Relaxed crystal structures

BiAlBr6 (P-1), relaxed in r2SCAN+rVV10:
{"group": "P-1", "cell": {"a": 7.603, "b": 7.715, "c": 9.662, "alpha": 103.99, "beta": 102.37, "gamma": 100.57}, "sites": [["Bi", "2i", 0.0196, 0.1968, 0.2075], ["Al", "2i", 0.2252, 0.3198, 0.6563], ["Br", "2i", 0.087, 0.7588, 0.4597], ["Br", "2i", 0.2034, 0.9328, 0.0936], ["Br", "2i", 0.2101, 0.4689, 0.1444], ["Br", "2i", 0.3194, 0.6313, 0.7925], ["Br", "2i", 0.3185, 0.1559, 0.8154], ["Br", "2i", 0.3671, 0.259, 0.4639]]}

BiAlCl6 (P-1), relaxed in r2SCAN+rVV10:
{"group": "P-1", "cell": {"a": 7.205, "b": 7.27, "c": 9.165, "alpha": 103.97, "beta": 102.89, "gamma": 100.45}, "sites": [["Bi", "2i", 0.0182, 0.1984, 0.2082], ["Al", "2i", 0.2331, 0.3217, 0.6601], ["Cl", "2i", 0.0757, 0.7541, 0.4542], ["Cl", "2i", 0.2017, 0.9352, 0.0932], ["Cl", "2i", 0.2087, 0.4674, 0.1441], ["Cl", "2i", 0.3209, 0.6288, 0.7919], ["Cl", "2i", 0.319, 0.1556, 0.8139], ["Cl", "2i", 0.3667, 0.2619, 0.4693]]}

BiAuBr6 (P-1), relaxed in r2SCAN+rVV10:
{"group": "P-1", "cell": {"a": 7.945, "b": 8.156, "c": 9.275, "alpha": 108.09, "beta": 79.57, "gamma": 111.97}, "sites": [["Bi", "2i", 0.0828, 0.2366, 0.1892], ["Au", "2i", 0.3192, 0.3798, 0.6701], ["Br", "2i", 1.032, 0.4183, 0.6572], ["Br", "2i", 0.1553, 0.9076, 0.056], ["Br", "2i", 0.3092, 0.5221, -0.0579], ["Br", "2i", 0.6032, 0.3317, 0.6836], ["Br", "2i", 0.6676, 0.7806, 0.6081], ["Br", "2i", 0.2028, -0.0678, 0.6605]]}

Bi(BF4)F2 (P-1), relaxed in r2SCAN+rVV10:
{"group": "P-1", "cell": {"a": 5.436, "b": 6.588, "c": 7.237, "alpha": 114.82, "beta": 88.98, "gamma": 98.63}, "sites": [["Bi", "2i", -0.2304, 0.1272, 0.1814], ["B", "2i", 0.3026, 0.2963, 0.5939], ["F", "2i", -0.135, 0.6933, 0.5459], ["F", "2i", 0.3886, 0.9157, 0.1131], ["F", "2i", 0.1183, 0.1922, 0.0202], ["F", "2i", 0.3017, 0.4866, 0.7803], ["F", "2i", 0.2258, 0.0977, 0.6204], ["F", "2i", 0.5415, 0.2958, 0.5212]]}

BiTaF6 (C2/m), relaxed in r2SCAN+rVV10:
{"group": "C2/m", "cell": {"a": 5.588, "b": 19.254, "c": 4.739, "beta": 94.04}, "sites": [["Bi", "4i", 0.1829, 0, 0.2684], ["Ta", "4g", 0, 0.3456, 0], ["F", "8j", 0.1384, 0.2777, 0.2383], ["F", "8j", 0.1497, 0.4156, 0.2496], ["F", "8j", 0.2239, 0.1315, 0.2071]]}

BiHfCl6 (P-1), relaxed in r2SCAN+rVV10:
{"group": "P-1", "cell": {"a": 7.98, "b": 9.419, "c": 6.926, "alpha": 70.82, "beta": 99.13, "gamma": 89.81}, "sites": [["Bi", "2i", 0.0738, 0.9247, 0.2369], ["Hf", "1d", 0.5, 0, 0], ["Hf", "1c", 0, 0.5, 0], ["Cl", "2i", 0.3457, 0.1257, 0.1776], ["Cl", "2i", 0.3552, 0.7795, 0.1792], ["Cl", "2i", 0.2662, 0.0681, 0.6988], ["Cl", "2i", -0.0338, 0.2468, 0.2555], ["Cl", "2i", 1.0299, 0.3583, 0.7476], ["Cl", "2i", 0.2981, 0.4713, 0.103]]}

BiHF6 (P21), relaxed in r2SCAN+rVV10:
{"group": "P2_1", "cell": {"a": 8.526, "b": 4.246, "c": 6.456, "beta": 118}, "sites": [["Bi", "2a", 0.7042, 0, 0.3697], ["H", "2a", 0.0205, 0.1879, 0.0218], ["F", "2a", 0.0835, -0.0035, 0.0917], ["F", "2a", 0.704, 0.4999, 0.3753], ["F", "2a", 0.7796, -0.0005, 0.1263], ["F", "2a", 0.6328, 0.0012, 0.6185], ["F", "2a", 0.9548, -0.0012, 0.6133], ["F", "2a", 0.4542, -0.0002, 0.1268]]}

BiSiF6 (R32), relaxed in r2SCAN+rVV10:
{"group": "R32", "cell": {"a": 6.487, "c": 15.511}, "sites": [["Bi", "6c", 0, 0, 0.0937], ["Si", "6c", 0, 0, 0.3384], ["F", "18f", 0.4399, 0.2887, 0.0648], ["F", "18f", 0.1497, 0.4378, 0.0708]]}

BiSiF6 (C2/m), relaxed in r2SCAN+rVV10:
{"group": "C2/m", "cell": {"a": 10.231, "b": 7.094, "c": 6.41, "beta": 113.87}, "sites": [["Bi", "4i", 0.1599, 0, 0.6429], ["Si", "2a", 0, 0, 0], ["Si", "2d", 0, 0.5, 0.5], ["F", "4i", 0.1355, 0, 0.2626], ["F", "4i", 0.449, 0, 0.2263], ["F", "8j", 0.0882, 0.1633, 0.9151], ["F", "8j", 0.1251, 0.3234, 0.5227]]}

BiHF6 (P-1), relaxed in r2SCAN+rVV10:
{"group": "P-1", "cell": {"a": 4.943, "b": 5.635, "c": 8.509, "alpha": 90.13, "beta": 64.72, "gamma": 72.87}, "sites": [["Bi", "1a", 0, 0, 0], ["Bi", "1b", 0, 0, 0.5], ["H", "2i", 0.2506, 0.4364, 0.2], ["F", "2i", 0.0304, 0.4965, 0.2419], ["F", "2i", -0.0002, 1.0019, 0.2479], ["F", "2i", 0.3295, 0.1596, 0.9197], ["F", "2i", 0.337, 0.6682, 0.9162], ["F", "2i", 0.3322, 0.1598, 0.4137], ["F", "2i", 0.3321, 0.672, 0.4139]]}

BiHF6 (P-1), relaxed in r2SCAN+rVV10:
{"group": "P-1", "cell": {"a": 5.059, "b": 4.946, "c": 4.906, "alpha": 95.15, "beta": 105.79, "gamma": 119.12}, "sites": [["Bi", "1b", 0, 0, 0.5], ["H", "1d", 0.5, 0, 0], ["F", "2i", 0.0898, 0.3969, 0.7399], ["F", "2i", 0.2395, 0.2445, 0.2623], ["F", "2i", 0.4396, 0.0721, 0.7876]]}

BiGaCl6 (P1), relaxed in r2SCAN+rVV10:
{"group": "P1", "cell": {"a": 6.55, "b": 6.658, "c": 6.388, "alpha": 100.99, "beta": 98.32, "gamma": 119.98}, "sites": [["Bi", "1a", 0.02, 0.98, 0.06], ["Ga", "1a", 0.2271, 0.5488, 0.6552], ["Cl", "1a", 0.3101, 0.3076, 0.7737], ["Cl", "1a", 0.0925, 0.4249, 0.2854], ["Cl", "1a", 0.9181, 0.5335, 0.7702], ["Cl", "1a", 0.5447, 0.9164, 0.7539], ["Cl", "1a", 0.4211, 0.0834, 0.2667], ["Cl", "1a", 0.7915, 0.771, 0.3038]]}
